Relaxed crystal structures

CuHgTeBr (Pmma), relaxed in HSE06+D3:
{"group": "Pmma", "cell": {"a": 10.359, "b": 4.538, "c": 9.508}, "sites": [["Cu", "4i", 0.1179, 0, 0.2744], ["Hg", "2b", 0, 0.5, 0], ["Hg", "2f", 0.25, 0.5, 0.7003], ["Te", "4j", 0.0056, 0.5, 0.277], ["Br", "2e", 0.25, 0, 0.0486], ["Br", "2e", 0.25, 0, 0.4909]]}

Cu3SbTe2Br2 (Pmma), relaxed in HSE06+D3:
{"group": "Pmma", "cell": {"a": 10.503, "b": 4.346, "c": 8.796}, "sites": [["Cu", "4i", 0.071, 0, 0.1421], ["Cu", "2b", 0, 0.5, 0], ["Sb", "2f", 0.25, 0.5, 0.727], ["Te", "4j", 0.0369, 0.5, 0.2806], ["Br", "2e", 0.25, 0, -0.0406], ["Br", "2e", 0.25, 0, 0.5313]]}

Na5CuSb2 (Pmma), relaxed in HSE06+D3:
{"group": "Pmma", "cell": {"a": 8.89, "b": 4.829, "c": 8.375}, "sites": [["Na", "4i", 0.0893, 0, 0.1954], ["Na", "4j", 0.094, 0.5, 0.6547], ["Na", "2b", 0, 0.5, 0], ["Cu", "2e", 0.25, 0, 0.5143], ["Sb", "2e", 0.25, 0, 0.8384], ["Sb", "2f", 0.25, 0.5, 0.3361]]}

CuTa2HS4 (Pmma), relaxed in HSE06+D3:
{"group": "Pmma", "cell": {"a": 12.324, "b": 3.304, "c": 5.688}, "sites": [["Cu", "2b", 0, 0.5, 0], ["Ta", "2f", 0.25, 0.5, -0.0139], ["Ta", "2e", 0.25, 0, 0.4874], ["H", "2e", 0.25, 0, 0.1512], ["S", "4j", 0.1199, 0.5, 0.3301], ["S", "4i", 0.1215, 0, 0.8118]]}

CuNb2HS4 (Pmma), relaxed in HSE06+D3:
{"group": "Pmma", "cell": {"a": 12.257, "b": 3.306, "c": 5.688}, "sites": [["Cu", "2b", 0, 0.5, 0], ["Nb", "2f", 0.25, 0.5, -0.0118], ["Nb", "2e", 0.25, 0, 0.4876], ["H", "2e", 0.25, 0, 0.1523], ["S", "4j", 0.1192, 0.5, 0.3313], ["S", "4i", 0.1211, 0, 0.8125]]}

CuNb2HS4 (Pmma), relaxed in HSE06+D3:
{"group": "Pmma", "cell": {"a": 12.722, "b": 3.285, "c": 5.647}, "sites": [["Cu", "2b", 0, 0.5, 0], ["Nb", "2f", 0.25, 0.5, 0.6488], ["Nb", "2e", 0.25, 0, 0.1452], ["H", "2e", 0.25, 0, 0.482], ["S", "4j", 0.1234, 0.5, 0.3097], ["S", "4i", 0.1244, 0, 0.8165]]}

CuNb2HS4 (Pmma), relaxed in r2SCAN:
{"group": "Pmma", "cell": {"a": 14.831, "b": 3.345, "c": 5.792}, "sites": [["Cu", "2b", 0, 0.5, 0], ["Nb", "2f", 0.25, 0.5, 0.3644], ["Nb", "2e", 0.25, 0, 0.8489], ["H", "2e", 0.25, 0, 0.1925], ["S", "4j", 0.1432, 0.5, 0.0189], ["S", "4i", 0.1418, 0, 0.5285]]}

CuNb2HSe2S2 (Pmma), relaxed in HSE06+D3:
{"group": "Pmma", "cell": {"a": 13.058, "b": 3.351, "c": 5.773}, "sites": [["Cu", "2b", 0, 0.5, 0], ["Nb", "2e", 0.25, 0, 0.3962], ["Nb", "2f", 0.25, -0.5, 0.8986], ["H", "2e", 0.25, 0, 0.0575], ["S", "4j", 0.1303, 0.5, 0.2423], ["Se", "4i", 0.118, 0, 0.7241]]}

CuHgTeI (Pmma), relaxed in HSE06+D3:
{"group": "Pmma", "cell": {"a": 10.385, "b": 4.545, "c": 10.141}, "sites": [["Cu", "4i", 0.1188, 0, 0.272], ["Hg", "2b", 0, 0.5, 0], ["Hg", "2f", 0.25, 0.5, 0.7049], ["Te", "4j", 0.0047, 0.5, 0.2614], ["I", "2e", 0.25, 0, 0.0397], ["I", "2e", 0.25, 0, 0.491]]}

Cu2HgSnTe2I2 (Pmma), relaxed in r2SCAN:
{"group": "Pmma", "cell": {"a": 12.591, "b": 4.438, "c": 8.996}, "sites": [["Cu", "4i", 0.1014, 0, 0.2734], ["Hg", "2b", 0, 0.5, 0], ["Sn", "2f", 0.25, 0.5, 0.7471], ["Te", "4j", 0.0036, 0.5, 0.2951], ["I", "2e", 0.25, 0, 0.0448], ["I", "2e", 0.25, 0, 0.5006]]}

CuHgSeI (Pmma), relaxed in HSE06+D3:
{"group": "Pmma", "cell": {"a": 9.956, "b": 4.333, "c": 9.977}, "sites": [["Cu", "4i", 0.1033, 0, 0.2766], ["Hg", "2b", 0, 0.5, 0], ["Hg", "2f", 0.25, 0.5, 0.7142], ["Se", "4j", -0.0009, 0.5, 0.2507], ["I", "2e", 0.25, 0, 0.0391], ["I", "2e", 0.25, 0, 0.4899]]}
